Relaxed structures from a DFT study of interstitial Cu at the coherent twin boundary on (111) in C (Fd-3m)

They can include metastable forms and reference structures, such as a clean host or a free molecule. Learned potentials proposed many of the starting structures, and made any amorphous part.

A guest at one site (C432Cu, charge +1), relaxed in r2SCAN:
433
Lattice="7.5515 -4.3599 0 0 8.7197 0 0 0 37.0507" pbc="T T T"
C 2.507 -0.033 1.446
C 1.23 2.174 1.441
C 6.282 -2.191 1.477
C 5.028 -0.021 1.474
C 7.53 -0.002 1.46
C 3.775 2.166 1.458
C 6.288 2.17 1.479
C 7.541 4.348 1.479
C 2.503 4.358 1.457
C 5.038 4.354 1.456
C 1.248 6.528 1.478
C 3.768 6.516 1.465
C 2.5 1.419 1.907
C 3.786 3.641 1.943
C 7.534 -2.916 1.989
C 3.769 -0.764 1.97
C 6.286 -0.74 1.995
C 5.035 1.433 1.987
C 7.543 1.446 1.996
C 1.222 3.641 1.953
C 6.284 3.622 1.996
C 2.506 5.802 1.99
C 5.029 5.798 1.991
C 1.248 7.979 1.99
C 2.376 1.457 3.36
C 7.523 -2.914 3.545
C 3.775 -0.813 3.504
C 5.08 1.4 3.533
C 1.194 3.67 3.507
C 3.761 3.666 3.455
C 2.503 5.803 3.545
C 5.033 5.79 3.548
C 1.247 7.982 3.543
C 6.292 -0.745 3.553
C 6.288 3.626 3.553
C 0.002 5.813 3.554
C 2.428 2.977 3.744
C 3.9 0.534 4.024
C 1.221 0.725 4.035
C 5.045 -1.495 4.065
C 7.543 -1.46 4.073
C 6.319 0.713 4.074
C 5.03 2.903 4.066
C 7.544 2.902 4.074
C 1.247 5.096 4.07
C 3.762 5.084 4.061
C 6.282 5.077 4.073
C 2.504 7.244 4.064
Cu 3.282 1.987 4.838
C 6.313 -3.617 5.632
C 5.059 -1.483 5.632
C 3.831 0.484 5.621
C 1.283 0.741 5.627
C 6.301 0.731 5.635
C 0.009 2.919 5.641
C 1.247 5.107 5.635
C 3.781 5.094 5.633
C 2.506 7.236 5.626
C 0.005 7.277 5.632
C 5.068 2.973 5.703
C 2.484 3.025 5.964
C 3.784 -2.184 6.149
C 0.015 0.012 6.148
C 1.25 6.542 6.149
C 6.313 -2.182 6.153
C 2.527 -0.053 6.151
C 5.08 -0.036 6.174
C 1.248 2.205 6.23
C 6.302 2.192 6.168
C 0.005 4.371 6.157
C 2.504 4.443 6.201
C 5.062 4.405 6.167
C 3.819 2.394 6.416
C 3.785 -2.173 7.707
C 6.304 -2.173 7.709
C 0.012 0.011 7.705
C 2.53 -0.001 7.708
C 5.053 -0.002 7.72
C 6.306 2.189 7.717
C 0.007 4.371 7.711
C 5.049 4.384 7.722
C 1.263 6.551 7.706
C 1.245 2.181 7.752
C 3.806 2.185 7.825
C 2.521 4.407 7.753
C 5.046 -2.891 8.232
C 1.266 -0.718 8.225
C 3.789 -0.723 8.227
C 6.307 -0.722 8.233
C 0 1.457 8.247
C 6.306 3.645 8.229
C 1.261 3.651 8.248
C 0.01 5.824 8.23
C 2.522 5.84 8.248
C 2.521 1.453 8.254
C 5.061 1.451 8.264
C 3.789 3.672 8.282
C 5.043 -2.893 9.801
C 1.265 -0.717 9.796
C 3.786 -0.718 9.798
C 6.305 -0.72 9.8
C 0.002 1.458 9.806
C 2.522 1.457 9.811
C 5.055 1.456 9.816
C 1.265 3.646 9.808
C 6.302 3.643 9.799
C 3.787 3.657 9.824
C 0.011 5.823 9.799
C 2.524 5.833 9.808
C 3.785 -2.167 10.318
C 6.3 -2.171 10.319
C 0.007 0.007 10.317
C 2.525 0.006 10.317
C 5.046 0.005 10.321
C 1.264 2.188 10.321
C 3.786 2.189 10.325
C 6.306 2.189 10.321
C 0.008 4.37 10.319
C 2.523 4.376 10.327
C 5.046 4.374 10.324
C 1.266 6.552 10.317
C 3.784 -2.17 11.856
C 6.3 -2.171 11.856
C 0.008 0.007 11.855
C 2.525 0.006 11.855
C 5.043 0.006 11.856
C 1.265 2.188 11.856
C 3.784 2.188 11.858
C 6.303 2.189 11.856
C 0.007 4.369 11.855
C 2.523 4.371 11.859
C 5.045 4.371 11.858
C 1.265 6.55 11.855
C 6.301 -3.625 12.369
C 2.524 -1.445 12.367
C 5.042 -1.446 12.369
C 1.266 0.734 12.367
C 3.783 0.733 12.367
C 6.3 0.735 12.368
C 0.007 2.915 12.367
C 2.524 2.915 12.368
C 5.043 2.915 12.368
C 1.265 5.096 12.369
C 3.784 5.096 12.368
C 0.008 7.275 12.369
C 6.3 -3.626 13.905
C 2.523 -1.447 13.905
C 5.041 -1.447 13.905
C 1.265 0.733 13.904
C 3.782 0.733 13.904
C 6.299 0.734 13.905
C 0.006 2.914 13.905
C 2.523 2.914 13.905
C 5.041 2.914 13.905
C 1.264 5.094 13.905
C 3.782 5.094 13.905
C 0.006 7.274 13.905
C 5.041 -2.9 14.417
C 1.265 -0.72 14.416
C 3.782 -0.72 14.416
C 6.299 -0.72 14.416
C 0.006 1.46 14.416
C 2.523 1.46 14.416
C 5.04 1.46 14.416
C 1.264 3.64 14.416
C 3.782 3.64 14.416
C 6.299 3.64 14.417
C 0.006 5.82 14.417
C 2.523 5.82 14.416
C 5.039 -2.901 15.953
C 1.264 -0.721 15.953
C 3.781 -0.721 15.953
C 6.298 -0.721 15.953
C 0.005 1.459 15.953
C 2.522 1.459 15.953
C 5.039 1.459 15.953
C 1.263 3.639 15.953
C 3.781 3.639 15.953
C 6.298 3.639 15.953
C 0.005 5.819 15.953
C 2.522 5.819 15.953
C 3.78 -2.175 16.465
C 6.298 -2.175 16.465
C 0.005 0.005 16.465
C 2.522 0.005 16.465
C 5.039 0.005 16.465
C 1.263 2.185 16.465
C 3.78 2.185 16.464
C 6.297 2.185 16.465
C 0.005 4.365 16.465
C 2.522 4.365 16.465
C 5.039 4.365 16.465
C 1.263 6.545 16.465
C 3.779 -2.176 18.002
C 6.297 -2.176 18.002
C 0.004 0.004 18.002
C 2.521 0.004 18.002
C 5.038 0.004 18.001
C 1.262 2.184 18.001
C 3.779 2.184 18.001
C 6.296 2.184 18.002
C 0.004 4.364 18.002
C 2.521 4.364 18.001
C 5.038 4.364 18.002
C 1.262 6.544 18.002
C 6.296 -3.63 18.513
C 2.52 -1.45 18.513
C 5.038 -1.45 18.513
C 1.262 0.73 18.513
C 3.779 0.73 18.513
C 6.296 0.73 18.513
C 0.003 2.91 18.513
C 2.52 2.91 18.513
C 5.037 2.91 18.513
C 1.262 5.09 18.513
C 3.779 5.09 18.513
C 0.003 7.27 18.513
C 6.295 -3.631 20.05
C 2.519 -1.451 20.05
C 5.036 -1.451 20.05
C 1.261 0.729 20.05
C 3.778 0.729 20.05
C 6.295 0.729 20.05
C 0.002 2.909 20.05
C 2.519 2.909 20.05
C 5.036 2.909 20.05
C 1.261 5.089 20.05
C 3.778 5.089 20.05
C 0.002 7.269 20.05
C 5.036 -2.905 20.561
C 1.26 -0.725 20.561
C 3.778 -0.725 20.561
C 6.295 -0.725 20.561
C 0.002 1.455 20.561
C 2.519 1.455 20.561
C 5.036 1.455 20.561
C 1.26 3.635 20.561
C 3.778 3.635 20.561
C 6.295 3.635 20.561
C 0.002 5.815 20.561
C 2.519 5.815 20.561
C 5.035 -2.906 22.098
C 1.259 -0.726 22.098
C 3.777 -0.726 22.098
C 6.294 -0.726 22.098
C 0.001 1.454 22.098
C 2.518 1.454 22.098
C 5.035 1.454 22.098
C 1.259 3.634 22.098
C 3.776 3.634 22.098
C 6.294 3.634 22.098
C 0.001 5.814 22.098
C 2.518 5.814 22.098
C 3.776 -2.18 22.61
C 6.293 -2.18 22.61
C 0 0 22.61
C 2.518 0 22.61
C 5.035 0 22.61
C 1.259 2.18 22.61
C 3.776 2.18 22.61
C 6.293 2.18 22.61
C 0 4.36 22.61
C 2.518 4.36 22.61
C 5.035 4.36 22.61
C 1.259 6.54 22.61
C 6.292 -2.181 24.146
C 2.517 -0.001 24.146
C 5.034 -0.001 24.146
C 1.258 2.179 24.146
C 3.775 2.179 24.146
C 6.292 2.179 24.146
C -0.001 4.359 24.146
C 2.517 4.359 24.146
C 5.034 4.359 24.146
C 1.258 6.539 24.146
C 3.775 6.539 24.146
C -0.001 8.719 24.146
C 5.033 -1.455 24.658
C 7.551 -1.455 24.658
C 1.258 0.725 24.658
C 3.775 0.725 24.658
C 6.292 0.725 24.658
C 2.516 2.905 24.658
C 5.033 2.905 24.658
C 7.551 2.905 24.658
C 1.258 5.085 24.658
C 3.775 5.085 24.658
C 6.292 5.085 24.658
C 2.516 7.265 24.658
C 5.032 -1.456 26.193
C 7.549 -1.456 26.193
C 1.257 0.724 26.193
C 3.774 0.724 26.193
C 6.291 0.724 26.193
C 2.515 2.904 26.193
C 5.032 2.904 26.193
C 7.549 2.904 26.193
C 1.257 5.084 26.193
C 3.774 5.084 26.193
C 6.291 5.084 26.193
C 2.515 7.264 26.193
C 7.549 -2.91 26.709
C 3.773 -0.73 26.709
C 6.291 -0.73 26.709
C 2.515 1.45 26.709
C 5.032 1.45 26.709
C 7.549 1.45 26.709
C 1.256 3.63 26.709
C 3.773 3.63 26.709
C 6.291 3.63 26.709
C 2.515 5.81 26.709
C 5.032 5.81 26.709
C 1.256 7.99 26.709
C 7.548 -2.911 28.27
C 3.772 -0.731 28.27
C 6.289 -0.731 28.27
C 2.514 1.449 28.27
C 5.031 1.449 28.27
C 7.548 1.449 28.27
C 1.255 3.629 28.27
C 3.772 3.629 28.27
C 6.289 3.629 28.27
C 2.514 5.809 28.27
C 5.031 5.809 28.27
C 1.255 7.988 28.27
C 5.03 -1.458 28.785
C 7.548 -1.458 28.785
C 1.255 0.722 28.785
C 3.772 0.722 28.785
C 6.289 0.722 28.785
C 2.513 2.902 28.785
C 5.03 2.902 28.785
C 7.548 2.902 28.785
C 1.255 5.082 28.785
C 3.772 5.082 28.785
C 6.289 5.082 28.785
C 2.513 7.261 28.785
C 5.029 -1.459 30.32
C 7.547 -1.459 30.32
C 1.254 0.72 30.32
C 3.771 0.72 30.32
C 6.288 0.721 30.32
C 2.512 2.9 30.32
C 5.029 2.9 30.32
C 7.547 2.9 30.32
C 1.254 5.08 30.32
C 3.771 5.08 30.32
C 6.288 5.08 30.32
C 2.512 7.26 30.32
C 6.288 -2.186 30.832
C 2.512 -0.007 30.832
C 5.029 -0.007 30.832
C 7.546 -0.006 30.832
C 1.253 2.173 30.832
C 3.77 2.173 30.832
C 6.288 2.173 30.832
C 2.512 4.353 30.832
C 5.029 4.353 30.832
C 7.546 4.353 30.832
C 1.253 6.533 30.832
C 3.771 6.533 30.832
C 6.287 -2.187 32.368
C 2.511 -0.008 32.369
C 5.028 -0.008 32.368
C 7.545 -0.007 32.369
C 1.252 2.172 32.369
C 3.769 2.172 32.369
C 6.287 2.172 32.369
C 2.511 4.352 32.368
C 5.028 4.352 32.369
C 7.545 4.352 32.369
C 1.252 6.532 32.369
C 3.77 6.532 32.369
C 7.545 -2.914 32.88
C 3.769 -0.735 32.88
C 6.285 -0.734 32.88
C 2.511 1.445 32.881
C 5.027 1.445 32.88
C 7.544 1.446 32.881
C 1.252 3.625 32.881
C 3.769 3.625 32.88
C 6.287 3.625 32.881
C 2.51 5.804 32.879
C 5.028 5.805 32.88
C 1.252 7.984 32.88
C 7.544 -2.915 34.416
C 3.768 -0.737 34.417
C 6.284 -0.735 34.416
C 2.51 1.443 34.419
C 5.027 1.444 34.417
C 7.543 1.445 34.418
C 1.25 3.625 34.418
C 3.769 3.624 34.417
C 6.286 3.624 34.418
C 2.509 5.803 34.415
C 5.028 5.804 34.417
C 1.251 7.982 34.417
C 5.026 -1.463 34.93
C 7.541 -1.461 34.927
C 1.25 0.716 34.928
C 3.769 0.716 34.929
C 6.283 0.718 34.929
C 2.509 2.897 34.929
C 5.028 2.897 34.929
C 7.544 2.897 34.931
C 1.249 5.078 34.929
C 3.769 5.076 34.927
C 6.287 5.078 34.929
C 2.509 7.253 34.927
C 5.026 -1.466 36.469
C 7.536 -1.46 36.462
C 1.247 0.713 36.465
C 3.769 0.712 36.466
C 6.281 0.718 36.466
C 2.507 2.897 36.466
C 5.03 2.897 36.466
C 7.543 2.896 36.472
C 1.247 5.078 36.466
C 3.769 5.075 36.463
C 6.287 5.078 36.466
C 2.508 7.249 36.462
C 6.283 -2.19 36.982
C 2.508 -0.023 36.968
C 5.027 -0.014 36.982
C 7.535 -0.005 36.975
C 1.239 2.172 36.967
C 3.773 2.168 36.975
C 6.285 2.17 36.984
C 7.542 4.349 36.984
C 2.506 4.353 36.974
C 5.034 4.352 36.973
C 1.249 6.528 36.983
C 3.768 6.522 36.977

A guest at one site (C432Cu, charge +1), relaxed in r2SCAN:
433
Lattice="7.5515 -4.3599 0 0 8.7197 0 0 0 37.0507" pbc="T T T"
C 3.778 -2.178 1.486
C 6.295 -2.178 1.486
C 0.002 0.002 1.487
C 2.519 0.002 1.487
C 5.036 0.002 1.487
C 1.261 2.182 1.487
C 3.778 2.182 1.487
C 6.295 2.182 1.486
C 0.002 4.362 1.486
C 2.519 4.362 1.487
C 5.036 4.362 1.486
C 1.261 6.542 1.486
C 5.037 -2.904 1.998
C 1.261 -0.724 1.998
C 3.778 -0.724 1.998
C 6.295 -0.724 1.998
C 0.002 1.456 1.998
C 2.519 1.456 1.998
C 5.036 1.456 1.998
C 1.261 3.636 1.998
C 3.778 3.636 1.998
C 6.295 3.636 1.998
C 0.002 5.816 1.998
C 2.519 5.816 1.998
C 5.037 -2.904 3.534
C 1.261 -0.724 3.534
C 3.778 -0.724 3.534
C 6.295 -0.724 3.534
C 0.003 1.456 3.535
C 2.52 1.456 3.535
C 5.037 1.456 3.535
C 1.261 3.636 3.535
C 3.778 3.636 3.535
C 6.296 3.636 3.534
C 0.002 5.816 3.534
C 2.52 5.816 3.534
C 6.296 -3.63 4.045
C 2.52 -1.45 4.046
C 5.037 -1.45 4.045
C 1.261 0.73 4.047
C 3.778 0.73 4.046
C 6.296 0.73 4.046
C 0.002 2.91 4.046
C 2.52 2.91 4.046
C 5.037 2.91 4.046
C 1.261 5.09 4.046
C 3.779 5.09 4.046
C 0.003 7.27 4.045
C 6.296 -3.629 5.582
C 2.52 -1.45 5.583
C 5.038 -1.45 5.581
C 1.261 0.73 5.584
C 3.779 0.73 5.583
C 6.296 0.731 5.582
C 0.002 2.911 5.583
C 2.52 2.911 5.583
C 5.038 2.911 5.583
C 1.261 5.091 5.582
C 3.78 5.091 5.582
C 0.003 7.27 5.581
C 3.78 -2.175 6.094
C 6.295 -2.176 6.094
C 0.002 0.002 6.094
C 2.52 0.002 6.095
C 5.039 0.002 6.093
C 1.261 2.184 6.094
C 3.78 2.184 6.094
C 6.298 2.184 6.094
C 0.002 4.365 6.094
C 2.52 4.366 6.092
C 5.039 4.365 6.094
C 1.261 6.545 6.094
C 3.781 -2.173 7.63
C 6.294 -2.177 7.629
C 0 0.002 7.63
C 2.521 0.002 7.632
C 5.042 0.001 7.629
C 1.259 2.184 7.629
C 3.782 2.184 7.628
C 6.3 2.184 7.63
C 0.003 4.366 7.63
C 2.52 4.371 7.626
C 5.039 4.367 7.63
C 1.26 6.547 7.631
C 7.546 -2.907 8.14
C 1.258 -0.723 8.149
C 3.783 -0.723 8.148
C 6.301 -0.725 8.148
C 2.52 1.454 8.141
C 5.048 1.452 8.137
C 1.26 3.644 8.139
C 3.782 3.646 8.137
C 2.52 5.829 8.142
C 5.037 -2.901 8.151
C 6.294 3.636 8.15
C 0.005 5.819 8.151
C 5.038 -2.9 9.721
C 7.54 -2.91 9.695
C 3.787 -0.728 9.714
C 6.302 -0.727 9.714
C 5.056 1.449 9.69
C 2.52 1.452 9.699
C 6.294 3.636 9.719
C 1.256 3.652 9.694
C 3.785 3.655 9.689
C 0.004 5.82 9.721
C 2.52 5.836 9.7
C 1.256 7.993 9.715
C 3.782 -2.175 10.241
C 6.295 -2.178 10.239
C 2.52 -0.01 10.219
C 5.053 -0.005 10.224
C 1.233 2.182 10.177
C 3.808 2.184 10.164
C 6.3 2.183 10.239
C 0.003 4.369 10.238
C 2.52 4.403 10.196
C 5.04 4.37 10.237
C 7.548 4.36 10.233
C 1.259 6.546 10.241
C 3.846 2.248 11.64
C 2.525 -0.063 11.749
C 1.204 2.232 11.672
C 2.516 4.447 11.744
C 3.786 -2.18 11.799
C 6.297 -2.183 11.796
C 5.083 -0.027 11.772
C 6.298 2.181 11.794
C 7.53 4.349 11.787
C 0.003 4.373 11.794
C 5.04 4.374 11.793
C 1.252 6.543 11.799
C 2.499 3.044 11.982
C 3.854 0.625 12.233
C 6.292 -3.629 12.319
C 5.049 -1.467 12.317
C 7.548 -1.439 12.303
C 1.215 0.687 12.271
C 6.305 0.73 12.317
C 5.043 2.924 12.296
C 7.548 2.904 12.32
C 1.252 5.103 12.316
C 3.783 5.098 12.317
C 2.518 7.246 12.317
Cu 2.64 1.711 12.983
C 5.045 -1.471 13.881
C 6.305 0.719 13.879
C 0.01 2.9 13.88
C 5.015 2.896 13.878
C 7.54 2.896 13.88
C 1.256 5.094 13.883
C 3.771 5.089 13.884
C 6.28 5.078 13.88
C 2.515 7.264 13.882
C 1.198 0.69 13.968
C 3.853 0.655 13.97
C 2.499 2.978 14.172
C 7.526 -2.914 14.418
C 3.787 -0.763 14.423
C 6.299 -0.736 14.397
C 5.054 1.44 14.419
C 7.55 1.45 14.399
C 6.281 3.624 14.397
C 2.514 5.813 14.402
C 5.032 5.804 14.4
C 1.244 7.969 14.419
C 1.233 3.659 14.452
C 3.782 3.653 14.458
C 2.468 1.425 14.668
C 7.538 -2.911 15.972
C 3.776 -0.746 15.976
C 6.292 -0.734 15.956
C 5.04 1.447 15.972
C 7.547 1.448 15.957
C 1.235 3.643 15.998
C 3.79 3.641 15.998
C 6.287 3.626 15.956
C 2.514 5.809 15.959
C 5.032 5.806 15.958
C 1.252 7.977 15.973
C 2.511 1.425 16.095
C 6.286 -2.184 16.477
C 2.514 -0.032 16.525
C 5.035 -0.01 16.477
C 7.538 0.001 16.491
C 1.237 2.179 16.522
C 3.787 2.177 16.516
C 6.293 2.176 16.477
C 2.513 4.362 16.49
C 5.04 4.359 16.49
C 7.544 4.351 16.476
C 1.254 6.529 16.478
C 3.774 6.528 16.48
C 6.287 -2.185 18.023
C 2.514 -0.024 18.046
C 5.033 -0.008 18.022
C 7.541 -0.002 18.029
C 1.243 2.178 18.044
C 3.782 2.177 18.041
C 6.292 2.175 18.022
C 2.514 4.358 18.028
C 5.038 4.357 18.029
C 7.546 4.352 18.022
C 1.255 6.53 18.023
C 3.773 6.529 18.024
C 5.031 -1.46 18.535
C 7.541 -1.456 18.545
C 1.252 0.717 18.544
C 3.776 0.717 18.543
C 6.288 0.723 18.538
C 2.514 2.903 18.542
C 5.037 2.903 18.544
C 7.549 2.9 18.535
C 1.253 5.081 18.538
C 3.775 5.081 18.539
C 6.291 5.082 18.538
C 2.514 7.251 18.546
C 5.031 -1.459 20.075
C 7.545 -1.457 20.08
C 1.254 0.719 20.079
C 3.774 0.719 20.078
C 6.288 0.722 20.076
C 2.514 2.902 20.078
C 5.035 2.903 20.079
C 7.549 2.901 20.075
C 1.255 5.081 20.077
C 3.774 5.081 20.077
C 6.291 5.082 20.076
C 2.514 7.255 20.08
C 7.548 -2.912 20.59
C 3.773 -0.734 20.589
C 6.288 -0.731 20.589
C 2.514 1.447 20.588
C 5.032 1.448 20.59
C 7.548 1.448 20.587
C 1.254 3.628 20.589
C 3.774 3.628 20.589
C 6.292 3.629 20.589
C 2.514 5.805 20.59
C 5.032 5.808 20.587
C 1.255 7.986 20.589
C 7.549 -2.911 22.126
C 3.773 -0.732 22.125
C 6.289 -0.731 22.126
C 2.515 1.448 22.125
C 5.032 1.449 22.126
C 7.549 1.449 22.125
C 1.256 3.629 22.125
C 3.774 3.628 22.125
C 6.291 3.629 22.125
C 2.515 5.807 22.126
C 5.032 5.808 22.125
C 1.256 7.987 22.125
C 6.29 -2.184 22.637
C 2.515 -0.005 22.636
C 5.032 -0.005 22.637
C 7.549 -0.004 22.637
C 1.256 2.175 22.636
C 3.773 2.175 22.637
C 6.291 2.176 22.637
C 2.515 4.355 22.637
C 5.032 4.355 22.636
C 7.549 4.355 22.637
C 1.256 6.535 22.637
C 3.774 6.535 22.637
C 6.291 -2.184 24.173
C 2.515 -0.004 24.173
C 5.032 -0.004 24.173
C 7.549 -0.004 24.173
C 1.257 2.176 24.173
C 3.774 2.176 24.173
C 6.291 2.176 24.173
C 2.515 4.355 24.173
C 5.033 4.356 24.173
C 7.55 4.356 24.173
C 1.257 6.536 24.173
C 3.774 6.536 24.173
C 5.032 -1.457 24.685
C 7.55 -1.457 24.685
C 1.257 0.723 24.685
C 3.774 0.723 24.685
C 6.291 0.723 24.685
C 2.515 2.903 24.685
C 5.033 2.903 24.685
C 7.55 2.903 24.685
C 1.257 5.083 24.685
C 3.774 5.083 24.685
C 6.291 5.083 24.685
C 2.515 7.262 24.685
C 5.033 -1.456 26.22
C 7.55 -1.456 26.22
C 1.257 0.723 26.22
C 3.774 0.723 26.22
C 6.292 0.724 26.22
C 2.516 2.903 26.22
C 5.033 2.903 26.22
C 7.55 2.903 26.22
C 1.257 5.083 26.22
C 3.774 5.083 26.22
C 6.292 5.083 26.22
C 2.516 7.263 26.22
C 7.55 -2.91 26.735
C 3.774 -0.73 26.735
C 6.292 -0.73 26.735
C 2.516 1.45 26.735
C 5.033 1.45 26.735
C 7.55 1.45 26.735
C 1.257 3.63 26.735
C 3.775 3.63 26.735
C 6.292 3.63 26.735
C 2.516 5.81 26.735
C 5.033 5.81 26.735
C 1.257 7.99 26.735
C 3.775 -0.729 28.295
C 6.292 -0.729 28.295
C -0.001 1.451 28.295
C 2.516 1.451 28.296
C 5.034 1.451 28.295
C 1.258 3.631 28.295
C 3.775 3.631 28.295
C 6.292 3.631 28.295
C -0.001 5.811 28.295
C 2.516 5.811 28.295
C 5.034 5.811 28.295
C 1.258 7.991 28.295
C 5.034 -1.455 28.811
C 1.258 0.725 28.811
C 3.775 0.725 28.811
C 6.292 0.725 28.811
C -0.001 2.905 28.811
C 2.517 2.905 28.811
C 5.034 2.905 28.811
C 1.258 5.084 28.811
C 3.775 5.084 28.811
C 6.292 5.085 28.811
C -0.001 7.264 28.811
C 2.517 7.264 28.811
C 5.034 -1.455 30.346
C 1.258 0.725 30.346
C 3.776 0.725 30.346
C 6.293 0.725 30.346
C 0 2.905 30.346
C 2.517 2.905 30.346
C 5.034 2.905 30.346
C 1.258 5.085 30.346
C 3.776 5.085 30.346
C 6.293 5.085 30.346
C 0 7.265 30.346
C 2.517 7.265 30.346
C 6.293 -2.181 30.857
C 2.517 -0.001 30.857
C 5.034 -0.001 30.857
C 1.259 2.179 30.857
C 3.776 2.179 30.857
C 6.293 2.179 30.857
C 0 4.359 30.857
C 2.517 4.359 30.857
C 5.034 4.359 30.857
C 1.259 6.539 30.857
C 3.776 6.539 30.857
C 0 8.719 30.857
C 3.776 -2.18 32.394
C 6.293 -2.18 32.394
C 0 0 32.394
C 2.518 0 32.394
C 5.035 0 32.394
C 1.259 2.179 32.394
C 3.776 2.179 32.394
C 6.293 2.179 32.394
C 0 4.359 32.394
C 2.518 4.359 32.394
C 5.035 4.359 32.394
C 1.259 6.539 32.394
C 5.035 -2.907 32.905
C 1.259 -0.727 32.905
C 3.776 -0.727 32.905
C 6.293 -0.727 32.905
C 0 1.453 32.905
C 2.518 1.453 32.905
C 5.035 1.453 32.905
C 1.259 3.633 32.905
C 3.776 3.633 32.905
C 6.293 3.633 32.905
C 0 5.813 32.905
C 2.518 5.813 32.905
C 5.035 -2.906 34.441
C 1.259 -0.726 34.441
C 3.777 -0.726 34.441
C 6.294 -0.726 34.441
C 0.001 1.454 34.441
C 2.518 1.454 34.441
C 5.035 1.454 34.441
C 1.259 3.634 34.441
C 3.777 3.634 34.441
C 6.294 3.634 34.441
C 0.001 5.814 34.441
C 2.518 5.814 34.441
C 6.294 -3.633 34.953
C 2.518 -1.453 34.953
C 5.035 -1.453 34.953
C 1.26 0.727 34.953
C 3.777 0.727 34.953
C 6.294 0.727 34.953
C 0.001 2.907 34.953
C 2.518 2.907 34.953
C 5.035 2.907 34.953
C 1.26 5.087 34.953
C 3.777 5.087 34.953
C 0.001 7.267 34.953
C 6.294 -3.632 36.489
C 2.519 -1.452 36.489
C 5.036 -1.452 36.489
C 1.26 0.728 36.489
C 3.777 0.728 36.489
C 6.294 0.728 36.489
C 0.001 2.908 36.489
C 2.519 2.908 36.489
C 5.036 2.908 36.489
C 1.26 5.088 36.489
C 3.777 5.088 36.489
C 0.001 7.268 36.489
C 3.777 -2.178 37.001
C 6.295 -2.178 37.001
C 0.002 0.002 37.001
C 2.519 0.002 37.001
C 5.036 0.002 37.001
C 1.26 2.181 37.001
C 3.777 2.181 37.001
C 6.294 2.181 37.001
C 0.002 4.361 37.001
C 2.519 4.361 37.001
C 5.036 4.361 37.001
C 1.26 6.541 37.001
